Relaxed structures: Pnma GeS(100) on Cmc21 BaZnF4(010)

5 cells of GeS(100) on 3 of BaZnF4(010), with [001] along [100]; the film is strained by −4.0% and −4.5% in the plane and +1.4% along its normal. The learned potential PET-MAD placed the film on the substrate, for up to three pairs of terminations. DFT then relaxed up to 6 Å on each side of the interface, with the rest of the substrate held and the rest of the film rigid, and the same atoms of each slab alone.

The interface (18 Ba, 72 F, 50 Ge, 50 S and 18 Zn atoms), relaxed in r2SCAN+rVV10:
208
Lattice="4.2128 0 0 0 17.294 0 0 0 60.48" pbc="T T F"
F 2.104 4.337 6.955
F 2.104 10.102 6.955
F 2.104 15.867 6.955
F 2.106 1.526 7.383
F 2.106 7.291 7.383
F 2.106 13.056 7.383
Ba 4.21 2.943 7.896
Ba 4.21 8.707 7.896
Ba 4.21 14.472 7.896
Zn 2.106 5.641 8.394
Zn 2.106 11.405 8.394
Zn 2.106 17.17 8.394
F 0.001 5.594 8.649
F 0.001 11.359 8.649
F 0.001 17.123 8.649
F 2.108 3.821 9.48
F 2.108 9.586 9.48
F 2.108 15.351 9.48
F 2.107 0.862 10.143
F 2.107 6.627 10.143
F 2.107 12.391 10.143
F 0.001 2.649 10.883
F 0.001 8.413 10.883
F 0.001 14.178 10.883
Zn 2.106 2.677 11.078
Zn 2.106 8.441 11.078
Zn 2.106 14.206 11.078
Ba 0 5.754 11.859
Ba 0 11.519 11.859
Ba 0 17.284 11.859
F 2.106 4.236 12.248
F 2.106 10.001 12.248
F 2.106 15.766 12.248
F 2.106 1.475 12.652
F 2.106 7.24 12.652
F 2.106 13.005 12.652
F 0 4.358 14.08
F 0 10.122 14.08
F 0 15.887 14.08
F 0 1.354 14.484
F 0 7.119 14.484
F 0 12.883 14.484
Ba 2.106 2.872 14.873
Ba 2.106 8.636 14.873
Ba 2.106 14.401 14.873
Zn 0 5.557 15.666
Zn 0 11.321 15.666
Zn 0 17.086 15.666
F 2.106 5.519 15.839
F 2.106 11.284 15.839
F 2.106 17.048 15.839
F 0 3.696 16.548
F 0 9.46 16.548
F 0 15.225 16.548
F 0 0.813 17.347
F 0 6.578 17.347
F 0 12.343 17.347
F 2.106 2.637 18.056
F 2.106 8.401 18.056
F 2.106 14.166 18.056
Zn 0 2.674 18.229
Zn 0 8.439 18.229
Zn 0 14.204 18.229
Ba 2.106 5.754 19.022
Ba 2.106 11.519 19.022
Ba 2.106 17.284 19.022
F 0 4.236 19.411
F 0 10.001 19.411
F 0 15.766 19.411
F 0 1.475 19.815
F 0 7.24 19.815
F 0 13.005 19.815
F 2.106 4.358 21.243
F 2.106 10.122 21.243
F 2.106 15.887 21.243
F 2.106 1.354 21.647
F 2.106 7.119 21.647
F 2.106 12.883 21.647
Ba 0.004 2.862 22.063
Ba 0 8.626 22.062
Ba 0 14.39 22.063
Zn 2.115 5.557 22.817
Zn 2.104 11.322 22.814
Zn 2.113 17.088 22.815
F 0.009 5.523 23.019
F 4.211 11.288 23.011
F 0.007 17.056 23.016
F 2.129 3.74 23.75
F 2.109 9.507 23.746
F 2.106 15.277 23.749
F 2.128 0.916 24.434
F 2.117 6.682 24.43
F 2.101 12.447 24.423
F 0.039 2.683 25.273
F 0.002 8.456 25.266
F 0 14.226 25.258
Zn 2.146 2.726 25.467
Zn 2.111 8.499 25.459
Zn 2.106 14.254 25.458
Ba 0.032 0.009 26.055
Ba 0.022 5.794 26.061
Ba 4.193 11.556 26.059
F 2.149 4.364 26.503
F 2.083 10.126 26.509
F 2.141 15.887 26.506
F 2.198 1.434 26.928
F 2.129 7.214 26.922
F 2.083 12.974 26.915
Ge 1.357 1.243 29.444
Ge 1.369 8.157 29.422
Ge 1.376 15.047 29.406
Ge 1.375 4.702 29.463
Ge 1.387 11.616 29.482
S 2.959 2.968 29.717
S 2.985 9.886 29.72
S 2.97 16.796 29.674
S 2.977 6.429 29.751
S 2.984 13.337 29.778
S 0.877 1.231 31.84
S 0.874 4.692 31.821
S 0.892 8.152 31.83
S 0.888 11.606 31.837
S 0.878 15.069 31.788
Ge 3.476 2.958 32.112
Ge 3.492 6.434 32.131
Ge 3.493 9.868 32.115
Ge 3.491 13.344 32.145
Ge 3.483 16.794 32.081
Ge 2.558 1.232 34.796
Ge 2.558 4.691 34.796
Ge 2.558 8.15 34.796
Ge 2.558 11.609 34.796
Ge 2.558 15.068 34.796
S 0.939 2.966 35.097
S 0.939 6.425 35.097
S 0.939 9.884 35.097
S 0.939 13.343 35.097
S 0.939 16.802 35.097
S 3.044 1.234 37.212
S 3.044 4.693 37.212
S 3.044 8.152 37.212
S 3.044 11.611 37.212
S 3.044 15.069 37.212
Ge 0.444 2.958 37.511
Ge 0.444 6.417 37.511
Ge 0.444 9.876 37.511
Ge 0.444 13.335 37.511
Ge 0.444 16.794 37.511
Ge 1.378 1.284 40.128
Ge 1.378 4.743 40.128
Ge 1.378 8.201 40.128
Ge 1.378 11.66 40.128
Ge 1.378 15.119 40.128
S 2.994 3.01 40.43
S 2.994 6.468 40.43
S 2.994 9.927 40.43
S 2.994 13.386 40.43
S 2.994 16.845 40.43
S 0.891 1.275 42.538
S 0.891 4.734 42.538
S 0.891 8.192 42.538
S 0.891 11.651 42.538
S 0.891 15.11 42.538
Ge 3.489 3.008 42.843
Ge 3.489 6.467 42.843
Ge 3.489 9.925 42.843
Ge 3.489 13.384 42.843
Ge 3.489 16.843 42.843
Ge 2.558 1.232 45.463
Ge 2.558 4.691 45.463
Ge 2.558 8.15 45.463
Ge 2.558 11.609 45.463
Ge 2.558 15.068 45.463
S 0.939 2.966 45.764
S 0.939 6.425 45.764
S 0.939 9.884 45.764
S 0.939 13.343 45.764
S 0.939 16.802 45.764
S 3.044 1.234 47.879
S 3.044 4.693 47.879
S 3.044 8.152 47.879
S 3.044 11.611 47.879
S 3.044 15.069 47.879
Ge 0.444 2.958 48.179
Ge 0.444 6.417 48.179
Ge 0.444 9.876 48.179
Ge 0.444 13.335 48.179
Ge 0.444 16.794 48.179
Ge 1.247 1.263 50.835
Ge 1.247 4.722 50.835
Ge 1.247 8.181 50.835
Ge 1.247 11.64 50.835
Ge 1.247 15.099 50.835
S 2.862 2.988 51.156
S 2.862 6.447 51.156
S 2.862 9.906 51.156
S 2.862 13.365 51.156
S 2.862 16.823 51.156
S 0.745 1.255 53.207
S 0.745 4.713 53.207
S 0.745 8.172 53.207
S 0.745 11.631 53.207
S 0.745 15.09 53.207
Ge 3.351 2.982 53.548
Ge 3.351 6.441 53.548
Ge 3.351 9.9 53.548
Ge 3.351 13.359 53.548
Ge 3.351 16.817 53.548

The strained slab of Pnma GeS(100) alone (50 Ge and 50 S atoms), relaxed in r2SCAN+rVV10:
100
Lattice="4.2128 0 0 0 17.294 0 0 0 38.4" pbc="T T F"
Ge 1.346 1.231 7.145
Ge 1.346 4.69 7.143
Ge 1.346 8.148 7.147
Ge 1.346 11.608 7.145
Ge 1.347 15.066 7.145
S 2.949 2.961 7.463
S 2.95 6.418 7.463
S 2.949 9.878 7.463
S 2.95 13.336 7.462
S 2.95 16.795 7.463
S 0.858 1.23 9.515
S 0.857 4.69 9.515
S 0.857 8.149 9.517
S 0.856 11.606 9.516
S 0.857 15.066 9.516
Ge 3.466 2.959 9.837
Ge 3.465 6.419 9.837
Ge 3.464 9.876 9.838
Ge 3.465 13.335 9.837
Ge 3.465 16.794 9.838
Ge 2.624 1.213 12.507
Ge 2.624 4.671 12.507
Ge 2.624 8.13 12.507
Ge 2.624 11.589 12.507
Ge 2.624 15.048 12.507
S 1.005 2.946 12.808
S 1.005 6.405 12.808
S 1.005 9.864 12.808
S 1.005 13.323 12.808
S 1.005 16.782 12.808
S 3.11 1.214 14.923
S 3.11 4.673 14.923
S 3.11 8.132 14.923
S 3.11 11.591 14.923
S 3.11 15.049 14.923
Ge 0.51 2.938 15.223
Ge 0.51 6.397 15.223
Ge 0.51 9.856 15.223
Ge 0.51 13.315 15.223
Ge 0.51 16.774 15.223
Ge 1.444 1.264 17.839
Ge 1.444 4.723 17.839
Ge 1.444 8.181 17.839
Ge 1.444 11.64 17.839
Ge 1.444 15.099 17.839
S 3.06 2.99 18.141
S 3.06 6.449 18.141
S 3.06 9.907 18.141
S 3.06 13.366 18.141
S 3.06 16.825 18.141
S 0.957 1.255 20.25
S 0.957 4.713 20.25
S 0.957 8.172 20.25
S 0.957 11.631 20.25
S 0.957 15.09 20.25
Ge 3.555 2.988 20.555
Ge 3.555 6.447 20.555
Ge 3.555 9.905 20.555
Ge 3.555 13.364 20.555
Ge 3.555 16.823 20.555
Ge 2.624 1.213 23.174
Ge 2.624 4.671 23.174
Ge 2.624 8.13 23.174
Ge 2.624 11.589 23.174
Ge 2.624 15.048 23.174
S 1.005 2.946 23.476
S 1.005 6.405 23.476
S 1.005 9.864 23.476
S 1.005 13.323 23.476
S 1.005 16.782 23.476
S 3.11 1.214 25.591
S 3.11 4.673 25.591
S 3.11 8.132 25.591
S 3.11 11.591 25.591
S 3.11 15.049 25.591
Ge 0.51 2.938 25.89
Ge 0.51 6.397 25.89
Ge 0.51 9.856 25.89
Ge 0.51 13.315 25.89
Ge 0.51 16.774 25.89
Ge 1.312 1.243 28.546
Ge 1.312 4.702 28.546
Ge 1.312 8.161 28.546
Ge 1.312 11.62 28.546
Ge 1.312 15.079 28.546
S 2.927 2.968 28.867
S 2.927 6.427 28.867
S 2.927 9.886 28.867
S 2.927 13.345 28.867
S 2.927 16.803 28.867
S 0.811 1.235 30.918
S 0.811 4.694 30.918
S 0.811 8.152 30.918
S 0.811 11.611 30.918
S 0.811 15.07 30.918
Ge 3.417 2.962 31.259
Ge 3.417 6.421 31.259
Ge 3.417 9.88 31.259
Ge 3.417 13.339 31.259
Ge 3.417 16.797 31.259
